Relaxed point defects in RbCO (I4/mmm)

Each is one defect in a periodic cell, named by the atoms that it adds and removes. Nearby atoms may have rearranged, and its site needn't be the most stable one. Unless it was free, the lattice is the bulk crystal's, which may come from another functional.

One O vacancy (C24O23Rb24), relaxed in r2SCAN:
71
Lattice="8.2536 -8.2536 0 -2.0634 -10.317 -6.4994 4.1268 20.634 0" pbc="T T T"
C 0 0 -5.99
C 4.124 -12.383 -5.879
C -0.022 -8.276 -5.877
C 4.119 -8.254 -5.877
C 0 -4.134 -5.877
C 4.127 -4.127 -5.881
C 8.254 -4.119 -5.877
C 4.134 0 -5.877
C 8.276 0.022 -5.877
C 4.129 4.129 -5.879
C 8.269 4.111 -5.877
C 4.111 8.269 -5.877
Rb 6.191 -14.439 -4.687
Rb 2.069 -10.317 -4.687
Rb 6.19 -10.317 -4.712
Rb 2.055 -6.199 -4.691
Rb 6.188 -6.188 -4.713
Rb 2.065 -2.065 -4.713
Rb 6.199 -2.055 -4.691
O 0 0 -4.709
Rb 2.063 2.063 -4.712
Rb 6.185 2.063 -4.687
Rb 2.063 6.185 -4.687
Rb 6.19 6.19 -4.688
Rb 2.063 10.317 -4.656
O 4.127 -12.381 -4.583
O -0.023 -8.276 -4.58
O 4.122 -8.253 -4.58
O 0.001 -4.131 -4.58
O 4.127 -4.127 -4.585
O 8.253 -4.122 -4.58
O 4.131 -0.001 -4.58
O 8.276 0.023 -4.58
O 4.127 4.127 -4.583
O 8.271 4.109 -4.58
O 4.109 8.271 -4.58
O 6.196 -6.196 -1.906
O 2.058 -2.058 -1.906
O 6.179 -2.075 -1.907
O 2.055 2.055 -1.906
O 6.18 2.061 -1.905
O 2.061 6.18 -1.905
O 6.19 6.19 -1.909
O 10.319 6.2 -1.905
O 6.2 10.319 -1.905
O 10.325 10.325 -1.906
O 6.202 14.455 -1.907
Rb 4.127 -4.127 -1.807
Rb 8.251 -4.128 -1.8
Rb 0 0 -1.836
Rb 4.126 -0.003 -1.8
Rb 8.246 -0.008 -1.78
Rb 4.124 4.124 -1.802
Rb 8.249 4.131 -1.781
Rb 4.131 8.249 -1.781
Rb 8.256 8.256 -1.802
Rb 4.135 12.389 -1.78
Rb 8.255 12.383 -1.8
Rb 4.13 16.508 -1.8
C 2.063 10.317 -0.753
C 6.198 -6.198 -0.61
C 2.055 -2.055 -0.61
C 6.182 -2.072 -0.612
C 2.053 2.053 -0.61
C 6.169 2.062 -0.61
C 2.062 6.169 -0.61
C 6.19 6.19 -0.614
C 10.319 6.212 -0.61
C 6.212 10.319 -0.61
C 10.328 10.328 -0.61
C 6.199 14.452 -0.612

F in place of one O atom (C18FO17Rb18, charge +1), loosely relaxed in r2SCAN:
54
Lattice="-6.1902 -6.1902 -6.4994 -6.1902 6.1902 -6.4994 6.1902 -6.1902 -6.4994" pbc="T T T"
Rb -6.195 -6.156 -17.868
O -2.099 -6.208 -14.892
F -6.212 -5.934 -14.938
O -6.188 -2.145 -14.882
O -2.014 -2.033 -14.921
Rb -4.007 -4.048 -14.788
C -2.102 -6.206 -13.592
C -6.188 -2.17 -13.584
C -1.995 -2.01 -13.621
C -6.203 -6.036 -12.509
C -2.095 -6.194 -12.358
C -2.043 -2.05 -12.389
C -6.189 -2.157 -12.349
O -6.205 -6.03 -11.277
Rb 0.003 -8.245 -11.182
Rb 0.001 -4.14 -11.2
Rb -8.237 -0.005 -11.192
Rb -4.14 -0.007 -11.191
O -2.088 -6.196 -11.058
Rb -4.011 -4.044 -11.145
O -6.188 -2.131 -11.051
O -2.016 -2.021 -11.089
Rb -6.189 -6.181 -8.382
O -4.149 -4.173 -8.393
O 4.16 -4.177 -8.395
O 0.005 -4.122 -8.403
O -4.08 -0.017 -8.394
O -4.177 4.166 -8.427
Rb -2.04 -6.216 -8.264
Rb 2.047 -6.219 -8.264
Rb -2.15 -2.182 -8.329
Rb 2.17 -2.19 -8.335
Rb -6.184 -2.06 -8.253
Rb -6.187 2.033 -8.273
Rb -2.19 2.157 -8.293
C 0.032 -0.324 -7.187
C -4.164 -4.185 -7.093
C 4.172 -4.187 -7.095
C 0.005 -4.12 -7.103
C -4.073 -0.014 -7.094
C -4.196 4.188 -7.127
C -4.109 -4.119 -5.862
C 0.003 -4.12 -5.869
C 4.108 -4.113 -5.865
C -4.084 -0.003 -5.86
C -4.151 4.149 -5.896
Rb -2.081 -2.093 -4.705
Rb 2.077 -2.084 -4.712
O -4.127 -4.136 -4.563
O 0.003 -4.108 -4.568
O 4.122 -4.127 -4.566
O -4.094 -0.005 -4.56
Rb -2.186 2.159 -4.645
O -4.18 4.179 -4.596

F in place of one O atom (C18FO17Rb18, charge -1), loosely relaxed in r2SCAN:
54
Lattice="-6.1902 -6.1902 -6.4994 -6.1902 6.1902 -6.4994 6.1902 -6.1902 -6.4994" pbc="T T T"
Rb -6.203 -6.154 -17.986
F -6.386 -5.934 -15.58
O -2.028 -6.221 -14.921
O -6.197 -2.061 -14.925
O -2.11 -2.142 -14.947
Rb -4.346 -4.376 -14.741
C -2.006 -6.217 -13.621
C -2.117 -2.151 -13.65
C -6.2 -2.053 -13.626
C -1.995 -6.22 -12.39
C -6.18 -2.065 -12.394
C -2.04 -2.09 -12.42
C -6.169 -6.152 -11.782
Rb 0.034 -8.306 -11.194
Rb -4.063 -4.116 -11.193
Rb 0.003 -4.14 -11.21
Rb -8.254 -0.007 -11.197
Rb -4.073 -0.034 -11.205
O -2.004 -6.219 -11.09
O -2.023 -2.083 -11.121
O -6.18 -2.04 -11.096
O -6.364 -5.693 -10.608
O 4.032 -4.054 -8.463
O -4.15 4.128 -8.467
O 0.015 -4.195 -8.438
O -4.018 -4.05 -8.41
Rb 1.907 -1.933 -8.359
O -4.152 -0.003 -8.434
Rb -2.071 -6.191 -8.318
Rb 2.088 -6.226 -8.33
Rb -6.17 -2.108 -8.327
Rb -1.823 -1.855 -8.294
Rb -6.208 2.046 -8.333
Rb -2.012 2 -8.303
Rb -6.217 -6.154 -8.111
C 4.036 -4.051 -7.167
C -4.147 4.125 -7.171
C 0.015 -4.22 -7.137
C -4.019 -4.045 -7.114
C -4.148 0.003 -7.136
C 0.249 -0.494 -6.394
C 0.024 -4.233 -5.907
C -4.074 -4.126 -5.884
C 4.113 -4.116 -5.938
C -4.139 -0.019 -5.904
C -4.171 4.165 -5.941
Rb -2.179 2.162 -4.758
Rb -2.025 -2.078 -4.717
Rb 2.11 -2.117 -4.722
O 0.026 -4.206 -4.606
O -4.081 -4.137 -4.584
O 4.125 -4.125 -4.64
O -4.136 -0.014 -4.604
O -4.194 4.187 -4.644

F in place of one O atom (C18FO17Rb18, charge -1), relaxed in HSE06:
54
Lattice="-6.1902 -6.1902 -6.4994 -6.1902 6.1902 -6.4994 6.1902 -6.1902 -6.4994" pbc="T T T"
Rb -6.197 -6.155 -18.008
F -6.346 -5.961 -15.58
O -2.03 -6.218 -14.919
O -6.196 -2.069 -14.92
O -2.108 -2.142 -14.934
Rb -4.335 -4.37 -14.753
C -2.006 -6.215 -13.624
C -6.195 -2.062 -13.625
C -2.1 -2.133 -13.641
C -1.997 -6.208 -12.4
C -6.185 -2.061 -12.399
C -2.053 -2.095 -12.416
C -6.173 -6.163 -11.766
Rb 0.026 -8.304 -11.181
Rb -4.07 -4.108 -11.162
Rb 0.003 -4.131 -11.197
Rb -8.262 -0.002 -11.186
Rb -4.079 -0.023 -11.191
O -2.006 -6.209 -11.103
O -2.029 -2.077 -11.122
O -6.181 -2.035 -11.106
O -6.364 -5.675 -10.607
O -4.136 4.111 -8.473
O 0.011 -4.194 -8.433
O -4.018 -4.054 -8.402
O 4.012 -4.041 -8.448
Rb 1.887 -1.911 -8.367
O -4.146 -0.008 -8.427
Rb -2.073 -6.196 -8.336
Rb 2.089 -6.222 -8.345
Rb -6.178 -2.118 -8.349
Rb -1.802 -1.837 -8.289
Rb -6.203 2.049 -8.349
Rb -1.999 1.98 -8.32
C 4.041 -4.06 -7.158
C -4.138 4.118 -7.181
C 0.013 -4.225 -7.137
C -4.035 -4.065 -7.11
C -4.147 -0.005 -7.133
C 0.231 -0.521 -6.368
C -4.167 4.159 -5.956
C 0.015 -4.232 -5.913
C -4.067 -4.107 -5.884
C 4.101 -4.106 -5.933
C -4.139 -0.01 -5.908
Rb -2.025 -2.074 -4.696
Rb 2.122 -2.131 -4.727
Rb -2.18 2.17 -4.713
O -4.19 4.184 -4.663
O 0.018 -4.209 -4.616
O -4.082 -4.127 -4.589
O 4.126 -4.127 -4.639
O -4.139 -0.013 -4.612
Rb -0.023 0.019 -1.638

F in place of one O atom (C18FO17Rb18, atomic moments summing to 0.6 μB), loosely relaxed in HSE06:
54
Lattice="-6.1902 -6.1902 -6.4994 -6.1902 6.1902 -6.4994 6.1902 -6.1902 -6.4994" pbc="T T T"
Rb -6.209 -6.136 -17.76
F -6.287 -5.971 -15.205
O -2.033 -6.213 -14.937
O -6.186 -2.086 -14.917
O -2.065 -2.102 -14.932
Rb -4.204 -4.244 -14.806
C -2.031 -6.211 -13.642
C -6.191 -2.109 -13.624
C -2.067 -2.102 -13.639
C -2.04 -6.203 -12.417
C -6.187 -2.132 -12.398
C -2.016 -2.045 -12.414
C -6.196 -6.167 -11.881
Rb 0.028 -8.263 -11.195
Rb -0.002 -4.15 -11.217
Rb -8.238 -0.001 -11.213
Rb -4.118 -0.03 -11.2
O -2.053 -6.208 -11.119
Rb -3.983 -4.034 -11.146
O -6.189 -2.108 -11.104
O -2.007 -2.042 -11.118
O -6.37 -5.653 -10.786
O -4.16 4.148 -8.491
O 0.019 -4.191 -8.446
O -4.046 -4.081 -8.412
O 4.061 -4.071 -8.447
Rb 1.966 -1.976 -8.391
O -4.114 -0.011 -8.427
Rb -6.191 2.047 -8.353
Rb -2.06 -6.195 -8.341
Rb 2.084 -6.219 -8.334
Rb -6.168 -2.094 -8.336
Rb -1.883 -1.936 -8.309
Rb -2.052 2.042 -8.349
Rb -6.209 -6.141 -8.115
C 4.069 -4.076 -7.156
C -4.16 4.148 -7.198
C 0.018 -4.215 -7.15
C -4.053 -4.082 -7.12
C -4.102 -0.004 -7.133
C 0.245 -0.725 -6.394
C -4.219 4.216 -5.975
C 0.013 -4.212 -5.926
C -4.113 -4.139 -5.896
C 4.148 -4.149 -5.933
C -4.084 -0.005 -5.907
Rb -2.108 -2.159 -4.679
Rb 2.182 -2.195 -4.727
Rb -2.284 2.265 -4.68
O -4.233 4.227 -4.68
O 0.015 -4.175 -4.628
O 4.15 -4.152 -4.637
O -4.114 -4.144 -4.599
O -4.095 -0.006 -4.611

F in place of one O atom (C18FO17Rb18, charge +1), loosely relaxed in HSE06:
54
Lattice="-6.1902 -6.1902 -6.4994 -6.1902 6.1902 -6.4994 6.1902 -6.1902 -6.4994" pbc="T T T"
Rb -6.194 -6.156 -17.87
O -2.1 -6.212 -14.888
F -6.21 -5.939 -14.931
O -6.187 -2.149 -14.875
O -2.005 -2.027 -14.915
Rb -3.997 -4.037 -14.803
C -2.103 -6.207 -13.592
C -6.188 -2.169 -13.58
C -1.997 -2.013 -13.619
C -6.198 -6.082 -12.502
C -2.095 -6.196 -12.365
C -6.19 -2.157 -12.352
C -2.024 -2.031 -12.393
O -6.205 -6.026 -11.278
Rb 0.002 -8.243 -11.16
Rb 0.002 -4.146 -11.187
Rb -8.233 -0.009 -11.174
Rb -4.144 -0.01 -11.173
O -2.089 -6.197 -11.069
Rb -4.018 -4.041 -11.139
O -6.19 -2.129 -11.057
O -2.008 -2.011 -11.097
Rb -6.189 -6.181 -8.367
O -4.146 -4.176 -8.384
O 4.157 -4.18 -8.386
O 0.006 -4.126 -8.398
O -4.077 -0.02 -8.388
O -4.186 4.172 -8.422
Rb -2.035 -6.219 -8.285
Rb 2.041 -6.221 -8.285
Rb -2.14 -2.176 -8.323
Rb 2.157 -2.181 -8.33
Rb -6.184 -2.058 -8.274
Rb -6.187 2.027 -8.295
Rb -2.196 2.167 -8.308
C 0.031 -0.309 -7.189
C -4.152 -4.176 -7.088
C 4.16 -4.177 -7.09
C 0.005 -4.124 -7.102
C -4.074 -0.014 -7.092
C -4.195 4.185 -7.126
C -4.118 -4.13 -5.863
C 0.002 -4.123 -5.876
C 4.118 -4.125 -5.865
C -4.084 -0.005 -5.865
C -4.17 4.168 -5.899
Rb -2.093 -2.099 -4.696
Rb 2.091 -2.093 -4.706
O -4.124 -4.133 -4.568
O 0.001 -4.109 -4.579
O 4.121 -4.126 -4.57
O -4.094 -0.005 -4.57
Rb -2.18 2.16 -4.639
O -4.187 4.187 -4.603
